Relaxed surfaces of Te24CdY7Pb2Bi6 (R3m)

Miller indices refer to the conventional cell with roughly a = 8.7 Å, c = 61.9 Å. A slab's termination, or an adsorbate's site, needn't be the most stable one. Unless it was free, the lattice is the bulk crystal's, which may come from another functional.

A (0001) slab with CO added as an adsorbate (6 Bi, 1 C, 1 Cd, 1 O, 2 Pb, 24 Te and 7 Y atoms), relaxed in RPBE with the first 32 atoms held:
42
Lattice="8.7252 0 0 -4.3626 7.5562 0 0 0 33.1259" pbc="T T F"
Te 0 0 6.308
Te -2.163 3.789 6.297
Te 2.163 3.789 6.297
Te 0 7.535 6.297
Y 4.363 2.519 7.939
Y 0 2.513 7.976
Y -2.186 6.3 7.976
Y 2.186 6.3 7.976
Te 2.211 1.277 9.948
Te 6.514 1.277 9.948
Te 4.363 5.003 9.948
Te 0 5.037 10.006
Pb 0 0 12.075
Bi -2.173 3.783 12.205
Bi 2.173 3.783 12.205
Bi 0 7.547 12.205
Te 0 2.542 13.904
Te 4.363 2.519 13.935
Te -2.161 6.285 13.904
Te 2.161 6.285 13.904
Te 2.152 1.242 16.703
Te 6.573 1.242 16.703
Te 0 5.037 16.658
Te 4.363 5.071 16.703
Bi 4.363 0.019 18.355
Bi 2.198 3.769 18.355
Bi 6.527 3.769 18.355
Pb 0 0 18.804
Te 4.363 2.519 20.542
Te 0 2.63 20.63
Te -2.085 6.241 20.63
Te 2.085 6.241 20.63
Cd 0 4.987 22.401
Y 4.363 5.153 22.434
Y 2.259 1.155 22.555
Y 6.466 1.155 22.555
Te 0 0.081 24.211
Te 0 7.121 24.202
Te 2.95 3.44 24.588
Te 5.774 3.44 24.588
C -0.019 4.338 28.109
O -0.01 4.938 29.078

A (0001) slab (6 Bi, 1 Cd, 2 Pb, 24 Te and 7 Y atoms), relaxed in RPBE with the first 32 atoms held:
40
Lattice="8.7252 0 0 -4.3626 7.5562 0 0 0 33.1259" pbc="T T F"
Te 0 0 6.308
Te -2.163 3.789 6.297
Te 2.163 3.789 6.297
Te 0 7.535 6.297
Y 4.363 2.519 7.939
Y 0 2.513 7.976
Y -2.186 6.3 7.976
Y 2.186 6.3 7.976
Te 2.211 1.277 9.948
Te 6.514 1.277 9.948
Te 4.363 5.003 9.948
Te 0 5.037 10.006
Pb 0 0 12.075
Bi -2.173 3.783 12.205
Bi 2.173 3.783 12.205
Bi 0 7.547 12.205
Te 0 2.542 13.904
Te 4.363 2.519 13.935
Te -2.161 6.285 13.904
Te 2.161 6.285 13.904
Te 2.152 1.242 16.703
Te 6.573 1.242 16.703
Te 0 5.037 16.658
Te 4.363 5.071 16.703
Bi 4.363 0.019 18.355
Bi 2.198 3.769 18.355
Bi 6.527 3.769 18.355
Pb 0 0 18.804
Te 4.363 2.519 20.542
Te 0 2.63 20.63
Te -2.085 6.241 20.63
Te 2.085 6.241 20.63
Cd 0 4.987 22.401
Y 4.363 5.153 22.434
Y 2.259 1.155 22.555
Y 6.466 1.155 22.555
Te 0 0.081 24.211
Te 0 7.121 24.202
Te 2.95 3.44 24.588
Te 5.774 3.44 24.588
